Relaxed structures from a DFT study of interstitial H at the intrinsic stacking fault on (111) in AlAs (F-43m)

They can include metastable forms and reference structures, such as a clean host or a free molecule. Learned potentials proposed many of the starting structures, and made any amorphous part.

A guest at one site (Al96As96H, charge +1), relaxed in r2SCAN:
193
Lattice="12.0466 -6.9551 0 0 13.9102 0 0 0 26.2534" pbc="T T T"
As 6.023 -3.478 2.439
As 10.02 -3.465 2.422
As 4.019 0 2.433
As 8.033 0.003 2.439
As 2.009 3.483 2.433
As 6.043 3.49 2.422
As 10.04 3.478 2.439
As -0.001 6.957 2.439
As 4.018 6.957 2.439
As 8.031 6.958 2.439
As 12.044 6.955 2.433
As 2.009 10.412 2.422
Al 12.025 -4.622 3.203
Al 6.029 -1.161 3.248
Al 4.039 2.333 3.203
Al 2.009 5.803 3.248
Al 10.035 5.795 3.248
Al 2.009 12.727 3.203
Al 10.04 -1.154 3.255
Al 8.035 2.318 3.255
Al 12.044 2.318 3.255
Al 6.024 5.801 3.255
Al 4.02 9.273 3.255
Al 8.029 9.273 3.255
As 8.033 -4.637 5.72
As 11.994 -4.604 5.68
As 6.038 -1.166 5.712
As 10.041 -1.157 5.72
As 8.031 2.319 5.72
As 4.07 2.351 5.68
As 2.008 5.813 5.712
As 6.023 5.798 5.72
As 10.026 5.79 5.712
As 0 9.276 5.72
As 4.017 9.276 5.72
As 2.009 12.691 5.68
Al 2.008 1.161 6.026
Al 4.047 -2.321 6.541
Al 8.043 -2.323 6.548
Al 6.043 1.137 6.541
Al 10.04 1.161 6.542
Al 8.021 4.632 6.548
Al 12.017 4.634 6.541
Al 0.012 4.667 6.541
Al 4.005 4.667 6.541
Al 2.009 8.128 6.548
Al 6.024 8.116 6.542
Al 10.021 8.092 6.541
H 2.009 1.16 7.856
As 10.032 -5.788 9
As 8.032 -2.317 9.005
As 12.038 -2.313 9
As 6.032 1.167 9
As 10.04 1.161 8.999
As 4.026 4.642 9
As 8.031 4.638 9.005
As 2.009 8.116 9.005
As 6.024 8.116 8.999
As 0.002 11.584 9
As 4.015 11.584 9
As 2.009 1.161 9.394
Al 6.03 -3.483 9.836
Al 10.034 -3.473 9.846
Al 8.041 0 9.836
Al 12.045 0.01 9.836
Al 6.029 3.482 9.846
Al 10.034 3.473 9.836
Al 4.019 6.965 9.836
Al 8.023 6.955 9.836
Al 2.009 10.428 9.846
Al 4.114 -0.055 9.905
Al 2.009 3.592 9.905
Al 11.95 6.9 9.905
As 6.025 -3.477 12.298
As 10.041 -3.477 12.306
As 4.029 -0.006 12.348
As 8.033 0.001 12.298
As 2.008 3.493 12.348
As 6.023 3.478 12.306
As 10.039 3.478 12.298
As 12.035 6.95 12.348
As 0 6.958 12.298
As 4.017 6.958 12.298
As 8.03 6.956 12.298
As 2.008 10.435 12.306
Al 8.03 -2.316 13.131
Al 12.034 -2.305 13.149
Al 6.041 1.166 13.149
Al 10.039 1.161 13.129
Al 4.029 4.65 13.149
Al 8.033 4.639 13.131
Al 12.044 4.621 13.149
Al 2.008 8.114 13.131
Al 6.024 8.116 13.129
Al 10.023 8.121 13.149
Al 4.02 11.576 13.149
Al 2.008 1.161 13.155
As 10.035 -5.792 15.605
As 8.03 -2.316 15.592
As 12.043 -2.314 15.605
As 2.009 1.161 15.608
As 6.028 1.163 15.605
As 10.04 1.161 15.591
As 4.021 4.641 15.605
As 8.034 4.639 15.592
As 2.009 8.114 15.592
As 6.024 8.116 15.591
As 0.001 11.588 15.605
As 4.016 11.588 15.605
Al 6.027 -3.479 16.416
Al 10.035 -3.473 16.42
Al 4.021 -0.001 16.417
Al 8.036 0.001 16.416
Al 2.009 3.484 16.417
Al 6.029 3.482 16.42
Al 10.037 3.476 16.416
Al 0 6.96 16.416
Al 4.018 6.961 16.416
Al 8.028 6.956 16.416
Al 12.043 6.954 16.417
Al 2.009 10.429 16.42
As 6.025 -3.477 18.869
As 10.038 -3.475 18.873
As 0 0.001 18.87
As 4.017 0.001 18.87
As 8.033 0.001 18.869
As 2.008 3.479 18.87
As 6.025 3.48 18.873
As 10.038 3.478 18.869
As 0 6.958 18.869
As 4.017 6.958 18.869
As 8.03 6.956 18.869
As 2.008 10.433 18.873
Al 8.031 -4.636 19.686
Al 2.009 -1.158 19.685
Al 6.025 -1.158 19.683
Al 10.04 -1.157 19.686
Al 0 2.32 19.685
Al 4.017 2.32 19.685
Al 8.032 2.319 19.686
Al 2.009 5.799 19.683
Al 6.023 5.798 19.686
Al 10.039 5.797 19.683
Al 0 9.275 19.686
Al 4.017 9.275 19.686
As 8.031 -4.635 22.143
As 2.009 -1.158 22.142
As 6.023 -1.157 22.139
As 10.039 -1.157 22.143
As 0.001 2.32 22.142
As 4.016 2.32 22.142
As 8.032 2.32 22.143
As 2.009 5.796 22.139
As 6.024 5.798 22.143
As 10.04 5.798 22.139
As 0 9.275 22.143
As 4.017 9.275 22.143
Al 10.039 -5.795 22.954
Al 4.017 -2.317 22.954
Al 8.03 -2.316 22.953
Al 2.009 1.161 22.954
Al 6.025 1.16 22.954
Al 10.04 1.161 22.957
Al 0.001 4.639 22.954
Al 4.016 4.639 22.954
Al 8.034 4.639 22.953
Al 2.009 8.114 22.953
Al 6.024 8.116 22.957
Al 0 11.593 22.954
As 10.038 -5.794 25.414
As 4.017 -2.318 25.414
As 8.026 -2.314 25.412
As 2.009 1.161 25.415
As 6.026 1.161 25.414
As 10.04 1.161 25.417
As 0 4.64 25.414
As 4.017 4.64 25.414
As 8.037 4.641 25.412
As 2.009 8.11 25.412
As 6.024 8.116 25.417
As 0 11.592 25.414
Al 6.024 -3.477 26.229
Al 10.034 -3.473 26.214
Al -0.001 0.001 26.221
Al 4.018 0.001 26.221
Al 8.033 0.002 26.229
Al 2.009 3.481 26.221
Al 6.03 3.482 26.214
Al 10.04 3.478 26.229
Al 0 6.957 26.229
Al 4.017 6.957 26.229
Al 8.031 6.958 26.229
Al 2.009 10.428 26.214

A guest at one site (Al96As96H, charge +1), relaxed in r2SCAN:
193
Lattice="12.0466 -6.9551 0 0 13.9102 0 0 0 26.2534" pbc="T T T"
As 6.025 -3.477 2.448
As 10.04 -3.476 2.449
As 0.002 0.002 2.448
As 4.016 0.001 2.448
As 8.031 0.002 2.447
As 2.008 3.479 2.448
As 10.041 3.48 2.448
As 0.001 6.958 2.449
As 4.017 6.956 2.447
As 8.034 6.957 2.448
As 2.009 10.434 2.449
As 6.023 3.478 2.45
Al 8.034 -4.635 3.265
Al 2.009 -1.157 3.264
Al 6.025 -1.158 3.263
Al 10.039 -1.156 3.262
Al 0.001 2.32 3.264
Al 4.016 2.319 3.264
Al 8.034 2.321 3.261
Al 2.009 5.798 3.263
Al 6.026 5.798 3.261
Al 10.041 5.798 3.265
Al 0.002 9.276 3.265
Al 4.018 9.274 3.262
As 8.037 -4.634 5.725
As 2.012 -1.156 5.724
As 6.027 -1.157 5.722
As 10.041 -1.154 5.721
As 0.004 2.321 5.724
As 4.019 2.321 5.723
As 8.038 2.323 5.72
As 2.011 5.799 5.722
As 6.03 5.801 5.72
As 10.044 5.8 5.725
As 0.005 9.279 5.725
As 4.02 9.274 5.721
Al 10.045 -5.793 6.539
Al 4.02 -2.319 6.531
Al 8.036 -2.315 6.536
Al 2.011 1.162 6.536
Al 6.031 1.164 6.529
Al 10.044 1.163 6.535
Al 0.001 4.642 6.531
Al 4.022 4.642 6.529
Al 8.036 4.64 6.534
Al 2.012 8.118 6.536
Al 6.029 8.118 6.535
Al 0.005 11.597 6.539
As 10.047 -5.793 9.004
As 4.021 -2.322 8.992
As 8.038 -2.315 8.998
As 2.018 1.166 9
As 6.039 1.166 8.988
As 10.047 1.165 8.997
As -0.001 4.644 8.992
As 4.029 4.647 8.988
As 8.037 4.641 8.996
As 2.014 8.12 8.998
As 6.032 8.12 8.997
As 0.006 11.599 9.004
Al 6.031 -3.473 9.816
Al 10.044 -3.474 9.819
Al 0.011 0.007 9.821
Al 4.036 -0.001 9.79
Al 8.042 0.003 9.813
Al 2.017 3.497 9.791
Al 6.03 3.482 9.813
Al 10.043 3.482 9.815
Al 0.007 6.961 9.816
Al 4.023 6.964 9.813
Al 8.036 6.957 9.815
Al 2.013 10.437 9.819
As 6.031 -3.472 12.288
As 10.043 -3.475 12.294
As 0.015 0.009 12.31
As 4.056 -0.009 12.258
As 8.047 0.001 12.284
As 2.019 3.518 12.258
As 6.029 3.482 12.286
As 10.038 3.481 12.287
As 0.008 6.96 12.288
As 4.023 6.969 12.284
As 8.033 6.954 12.287
As 2.011 10.436 12.295
Al 2.056 1.188 12.98
Al 4.022 -2.319 13.105
Al 8.035 -2.313 13.114
Al 6.047 1.164 13.1
Al 10.048 1.161 13.108
Al 0.002 4.643 13.105
Al 8.033 4.639 13.113
Al 12.045 4.636 13.094
Al 4.03 4.656 13.1
Al 2.013 8.116 13.114
Al 6.029 8.122 13.108
Al 10.037 8.114 13.094
As 2.329 1.345 15.46
As 8.03 -2.322 15.584
As 12.038 -2.316 15.578
As 10.042 1.138 15.578
As 6.065 1.171 15.574
As 8.033 4.638 15.584
As 12.034 4.568 15.574
As 4.045 4.668 15.574
As 2.004 8.116 15.584
As 6.006 8.128 15.578
As 9.973 8.139 15.574
As 4.013 11.584 15.578
H 1.058 0.611 15.913
Al 6.027 -3.476 16.415
Al 10.034 -3.457 16.433
Al 4.133 -0.045 16.444
Al 8.048 -0.012 16.415
Al 10.006 3.434 16.419
Al 6.031 3.483 16.418
Al 2.027 3.602 16.444
Al 7.976 6.95 16.419
Al 0.002 6.958 16.415
Al 4.013 6.976 16.415
Al 2.023 10.419 16.433
Al 11.623 6.711 16.585
As 10.021 -3.472 18.878
As 4.011 -0.002 18.882
As 8.024 -0.003 18.87
As 12.04 -0.005 18.869
As 2.003 3.476 18.882
As 6.02 3.477 18.87
As 10.03 3.47 18.874
As 12.029 6.945 18.941
As 4.009 6.951 18.87
As 8.019 6.952 18.874
As 2.003 10.416 18.878
As 6.015 10.431 18.869
Al 12.026 -4.611 19.701
Al 6.025 -1.167 19.704
Al 10.031 -1.152 19.701
Al 4.019 2.321 19.699
Al 8.022 2.312 19.7
Al 12.036 2.309 19.7
Al 2.001 5.802 19.704
Al 6.012 5.792 19.7
Al 9.998 5.773 19.736
Al 4.017 9.264 19.701
Al 8.017 9.271 19.7
Al 2.019 12.722 19.701
As 4.012 2.317 22.15
As 12.042 -4.638 22.151
As 6.02 -1.162 22.154
As 10.034 -1.16 22.153
As 8.026 2.315 22.152
As 12.042 2.315 22.152
As 2.003 5.795 22.154
As 6.017 5.794 22.152
As 10.027 5.79 22.176
As 4.012 9.271 22.153
As 8.025 9.272 22.152
As 2.004 12.749 22.151
Al 8.028 -2.32 22.974
Al 12.042 -2.317 22.974
Al 2.006 1.159 22.97
Al 6.019 1.157 22.974
Al 10.034 1.158 22.975
Al 4.011 4.636 22.974
Al 8.016 4.629 22.983
Al 12.045 4.631 22.975
Al 2.004 8.113 22.974
Al 6.019 8.112 22.975
Al 10.032 8.117 22.975
Al 4.013 11.588 22.974
As 10.038 -5.795 25.428
As 8.03 -2.319 25.427
As 12.045 -2.319 25.427
As 2.006 1.159 25.424
As 6.021 1.159 25.427
As 10.037 1.159 25.428
As 4.013 4.636 25.427
As 8.027 4.635 25.434
As 2.006 8.114 25.427
As 6.022 8.114 25.428
As 0 11.591 25.428
As 4.014 11.591 25.427
Al 6.022 -3.478 26.245
Al 10.037 -3.477 26.247
Al -0.001 0 26.244
Al 4.014 0 26.245
Al 8.029 0 26.244
Al 12.045 0.001 26.245
Al 2.006 3.477 26.245
Al 6.019 3.476 26.248
Al 10.038 3.477 26.246
Al 4.014 6.954 26.244
Al 8.03 6.956 26.246
Al 2.007 10.432 26.247

A guest at one site (Al96As96H, charge +1), relaxed in r2SCAN:
193
Lattice="12.0466 -6.9551 0 0 13.9102 0 0 0 26.2534" pbc="T T T"
As 6.023 -3.476 2.445
As 10.04 -3.477 2.45
As 0 0.001 2.447
As 4.016 0.001 2.447
As 8.031 0.002 2.445
As 2.008 3.479 2.447
As 6.022 3.478 2.45
As 10.04 3.479 2.445
As 0 6.956 2.445
As 4.016 6.956 2.445
As 8.032 6.957 2.445
As 2.008 10.435 2.45
Al 8.03 -4.635 3.258
Al 2.008 -1.156 3.261
Al 6.024 -1.158 3.258
Al 10.038 -1.157 3.258
Al 0.002 2.319 3.261
Al 4.014 2.319 3.261
Al 8.033 2.32 3.258
Al 2.008 5.798 3.258
Al 6.025 5.798 3.258
Al 10.039 5.797 3.258
Al 0 9.273 3.258
Al 4.016 9.273 3.258
As 8.028 -4.633 5.717
As 2.008 -1.157 5.724
As 6.024 -1.158 5.718
As 10.035 -1.156 5.717
As 0.001 2.32 5.724
As 4.016 2.32 5.724
As 8.035 2.322 5.717
As 2.008 5.798 5.718
As 6.027 5.799 5.718
As 10.039 5.797 5.718
As 0 9.271 5.717
As 4.016 9.271 5.717
Al 10.034 -5.793 6.524
Al 8.031 -2.317 6.533
Al 12.043 -2.313 6.523
Al 2.008 1.161 6.534
Al 6.029 1.162 6.524
Al 10.039 1.161 6.534
Al 4.02 4.642 6.523
Al 8.032 4.639 6.533
Al 12.045 4.633 6.523
Al 2.008 8.115 6.533
Al 6.024 8.116 6.534
Al 4.018 11.588 6.523
As 10.025 -5.788 8.984
As 8.029 -2.316 8.996
As 12.035 -2.308 8.984
As 2.008 1.161 9.015
As 6.038 1.167 8.984
As 10.039 1.161 8.996
As 4.028 4.647 8.984
As 8.034 4.639 8.996
As 12.045 4.623 8.984
As 2.008 8.113 8.996
As 6.024 8.116 8.996
As 4.018 11.578 8.984
Al 6.027 -3.48 9.819
Al 10.036 -3.474 9.813
Al 4.046 -0.016 9.774
Al 8.036 0 9.819
Al 2.008 3.513 9.774
Al 6.028 3.481 9.813
Al 10.036 3.476 9.819
Al 12.017 6.939 9.773
Al -0.001 6.961 9.819
Al 4.017 6.961 9.819
Al 8.027 6.955 9.819
Al 2.008 10.43 9.813
As 6.025 -3.478 12.29
As 10.029 -3.471 12.285
As 4.077 -0.034 12.255
As 8.034 0.001 12.29
As 2.008 3.549 12.255
As 6.033 3.485 12.285
As 10.038 3.477 12.29
As 11.986 6.921 12.255
As -0.001 6.958 12.29
As 4.017 6.958 12.29
As 8.029 6.957 12.29
As 2.008 10.423 12.285
Al 2.008 1.161 12.547
Al 10.016 -5.775 13.12
Al 8.024 -2.313 13.123
Al 12.018 -2.307 13.12
Al 6.047 1.18 13.12
Al 10.039 1.16 13.121
Al 4.044 4.648 13.12
Al 8.039 4.642 13.123
Al 2.008 8.107 13.123
Al 6.024 8.116 13.121
Al 0.006 11.563 13.12
Al 4.01 11.563 13.12
H 2.008 1.161 14.417
As 10.029 -5.788 15.585
As 8.032 -2.317 15.588
As 12.036 -2.311 15.585
As 6.034 1.167 15.585
As 10.039 1.161 15.587
As 4.027 4.644 15.585
As 8.031 4.638 15.588
As 2.008 8.116 15.588
As 6.024 8.116 15.587
As 0.001 11.581 15.585
As 4.016 11.581 15.585
As 2.008 1.161 15.958
Al 6.032 -3.482 16.415
Al 10.034 -3.473 16.423
Al 8.041 -0.002 16.415
Al 6.029 3.482 16.423
Al 10.032 3.473 16.415
Al -0.001 6.966 16.415
Al 4.018 6.966 16.415
Al 8.022 6.953 16.415
Al 2.008 10.428 16.423
Al 4.111 -0.053 16.475
Al 2.008 3.589 16.475
Al 11.952 6.902 16.475
As 6.024 -3.477 18.87
As 10.036 -3.474 18.874
As 4.028 -0.005 18.914
As 8.032 0.001 18.87
As 2.008 3.492 18.914
As 6.027 3.481 18.874
As 10.039 3.478 18.87
As 12.035 6.95 18.914
As 0 6.957 18.87
As 4.016 6.957 18.87
As 8.031 6.956 18.87
As 2.008 10.43 18.874
Al 12.035 -4.629 19.708
Al 6.042 -1.168 19.715
Al 10.04 -1.155 19.695
Al 4.028 2.326 19.708
Al 8.034 2.318 19.695
Al 12.044 2.319 19.695
Al 2.008 5.818 19.715
Al 6.023 5.8 19.695
Al 10.021 5.787 19.715
Al 4.019 9.274 19.695
Al 8.029 9.273 19.696
Al 2.008 12.739 19.708
As 8.031 -4.636 22.149
As 10.04 -1.158 22.149
As 8.032 2.319 22.149
As 6.023 5.798 22.149
As 0 9.275 22.149
As 4.016 9.275 22.149
As 2.008 -1.16 22.158
As 6.029 -1.161 22.163
As -0.001 2.321 22.158
As 4.017 2.32 22.158
As 2.008 5.804 22.163
As 10.034 5.794 22.163
Al 10.036 -5.795 22.973
Al 4.018 -2.319 22.973
Al 8.037 -2.32 22.975
Al 2.008 1.16 22.972
Al 6.027 1.16 22.973
Al 10.039 1.16 22.969
Al -0.001 4.641 22.973
Al 4.017 4.641 22.973
Al 8.026 4.635 22.975
Al 12.045 4.636 22.973
Al 2.008 8.122 22.975
Al 6.024 8.116 22.969
As 10.039 -5.795 25.428
As 4.016 -2.317 25.428
As 8.034 -2.319 25.429
As 2.008 1.16 25.427
As 6.024 1.161 25.428
As 10.039 1.16 25.424
As 0 4.638 25.428
As 4.016 4.638 25.428
As 8.029 4.637 25.429
As 2.008 8.119 25.429
As 6.024 8.116 25.424
As 0 11.593 25.428
Al 6.024 -3.477 26.241
Al 10.041 -3.477 26.245
Al 0 0.001 26.242
Al 4.016 0.001 26.242
Al 8.032 0.001 26.241
Al 2.008 3.479 26.242
Al 6.022 3.478 26.245
Al 10.039 3.478 26.241
Al 0 6.957 26.241
Al 4.016 6.957 26.241
Al 8.031 6.956 26.241
Al 2.008 10.436 26.245

A guest at one site (Al96As96H, charge +1), relaxed in r2SCAN:
193
Lattice="12.0466 -6.9551 0 0 13.9102 0 0 0 26.2534" pbc="T T T"
Al 6.031 -3.479 0
Al 10.04 -3.473 -0.001
Al 0.002 0.002 -0.002
Al 4.021 0.001 -0.001
Al 2.011 3.482 -0.001
Al 6.019 3.476 0
Al 10.039 3.477 -0.001
Al 0.002 6.964 0
Al 8.03 6.956 -0.001
Al 2.012 10.432 -0.001
As 8.033 0.002 2.448
As 4.017 6.957 2.448
As 6.028 -3.478 2.454
As 10.041 -3.476 2.453
As 0.002 0.002 2.452
As 4.018 0.002 2.453
As 2.01 3.48 2.453
As 6.022 3.477 2.454
As 10.04 3.479 2.453
As 0.002 6.96 2.454
As 8.032 6.957 2.453
As 2.01 10.434 2.453
Al 8.035 -4.636 3.271
Al 2.01 -1.158 3.268
Al 6.027 -1.158 3.266
Al 10.04 -1.156 3.265
Al 0.002 2.32 3.268
Al 4.016 2.319 3.271
Al 8.032 2.319 3.266
Al 2.01 5.799 3.265
Al 6.024 5.797 3.266
Al 10.041 5.797 3.268
Al 0.002 9.277 3.271
Al 4.018 9.274 3.266
As 8.034 -4.636 5.729
As 2.01 -1.158 5.726
As 6.026 -1.157 5.723
As 10.04 -1.157 5.723
As 0.002 2.32 5.726
As 4.016 2.319 5.729
As 8.033 2.319 5.723
As 2.01 5.798 5.723
As 6.025 5.798 5.723
As 10.041 5.797 5.726
As 0.002 9.277 5.729
As 4.017 9.274 5.723
Al 10.042 -5.795 6.541
Al 4.019 -2.318 6.534
Al 8.033 -2.316 6.537
Al 2.008 1.16 6.541
Al 6.026 1.161 6.537
Al 10.04 1.16 6.536
Al 0.002 4.64 6.534
Al 4.018 4.639 6.536
Al 8.031 4.637 6.534
Al 2.01 8.115 6.536
Al 6.024 8.116 6.537
Al 0.002 11.595 6.541
As 10.041 -5.794 9.004
As 4.021 -2.319 8.993
As 8.031 -2.315 8.996
As 2.01 1.161 9.004
As 6.028 1.161 8.996
As 10.04 1.158 8.996
As 0.002 4.642 8.993
As 4.02 4.64 8.996
As 8.03 4.636 8.993
As 2.011 8.113 8.996
As 6.022 8.117 8.996
As 0.002 11.593 9.004
Al 6.027 -3.477 9.817
Al 10.04 -3.47 9.808
Al 0.002 0.001 9.819
Al 4.023 -0.001 9.808
Al 8.033 0.001 9.819
Al 2.01 3.485 9.808
Al 6.023 3.478 9.817
Al 10.036 3.475 9.808
Al 0.002 6.959 9.817
Al 4.018 6.957 9.819
Al 8.027 6.954 9.808
Al 2.015 10.431 9.808
As 6.029 -3.478 12.288
As 10.04 -3.46 12.276
As 0.002 0.001 12.309
As 4.032 -0.006 12.276
As 8.033 0.001 12.29
As 2.011 3.495 12.276
As 6.021 3.477 12.288
As 10.027 3.47 12.276
As 8.019 6.949 12.276
As 0.002 6.961 12.288
As 4.017 6.957 12.29
As 2.023 10.425 12.276
Al 10.01 -5.777 13.064
Al 4.023 -2.32 13.102
Al 8.031 -2.314 13.111
Al 2.04 1.178 13.064
Al 6.029 1.161 13.111
Al 10.039 1.157 13.111
Al 0.002 4.644 13.102
Al 4.02 4.641 13.111
Al 8.028 4.635 13.102
Al 2.011 8.112 13.111
Al 6.021 8.116 13.111
Al 0.002 11.558 13.064
As 9.98 -5.759 15.546
As 2.071 1.196 15.546
As 0.002 11.523 15.545
As 4.032 -2.325 15.573
As 8.035 -2.316 15.583
As 6.026 1.158 15.583
As 10.039 1.162 15.583
As 4.016 4.639 15.583
As 8.019 4.63 15.573
As 0.002 4.654 15.573
As 2.012 8.117 15.583
As 6.025 8.113 15.583
Al 0.002 0.002 15.826
Al 6.037 -3.483 16.409
Al 10.052 -3.445 16.405
Al 4.039 -0.024 16.405
Al 8.033 0.002 16.407
Al 1.999 3.51 16.405
Al 6.014 3.472 16.409
Al 10.008 3.473 16.405
Al 8.012 6.931 16.405
Al 0.002 6.97 16.408
Al 4.018 6.957 16.407
Al 2.042 10.428 16.405
H 0.001 0 17.699
As 6.026 -3.477 18.865
As 10.032 -3.471 18.862
As 4.027 0.006 18.862
As 8.033 0.002 18.865
As 2.018 3.484 18.863
As 6.024 3.479 18.865
As 10.04 3.469 18.863
As 0.002 6.957 18.865
As 4.017 6.957 18.865
As 8.024 6.961 18.863
As 2.01 10.424 18.862
As 0.002 0.002 19.237
Al 8.028 -4.633 19.698
Al 6.034 -1.161 19.693
Al 10.04 -1.148 19.693
Al 4.022 2.323 19.698
Al 8.025 2.314 19.693
Al 2.011 5.807 19.693
Al 6.016 5.794 19.693
Al 0.002 9.27 19.698
Al 4.025 9.269 19.693
Al 2.104 -1.212 19.757
Al 0.002 2.429 19.757
Al 9.947 5.743 19.757
As 6.026 -1.158 22.148
As 10.041 -1.157 22.148
As 8.032 2.319 22.148
As 2.01 5.798 22.148
As 6.024 5.797 22.148
As 4.018 9.275 22.148
As 8.03 -4.634 22.15
As 2.021 -1.164 22.195
As 0.002 2.333 22.195
As 4.02 2.321 22.15
As 10.029 5.791 22.195
As 0.002 9.272 22.15
Al 10.029 -5.787 22.988
Al 4.036 -2.327 22.994
Al 8.034 -2.314 22.973
Al 2.021 1.168 22.988
Al 6.027 1.159 22.973
Al 10.038 1.161 22.973
Al 4.016 4.641 22.973
Al 8.014 4.628 22.994
Al 0.002 4.659 22.994
Al 2.012 8.116 22.973
Al 6.024 8.114 22.973
Al 0.002 11.58 22.988
As 10.039 -5.793 25.438
As 4.023 -2.32 25.442
As 8.034 -2.317 25.427
As 2.011 1.162 25.438
As 6.025 1.16 25.427
As 10.04 1.161 25.427
As 0.002 4.645 25.442
As 4.017 4.638 25.427
As 8.027 4.635 25.442
As 2.01 8.117 25.427
As 6.025 8.115 25.427
As 0.002 11.591 25.438
Al 8.033 0.002 26.246
Al 4.017 6.957 26.246
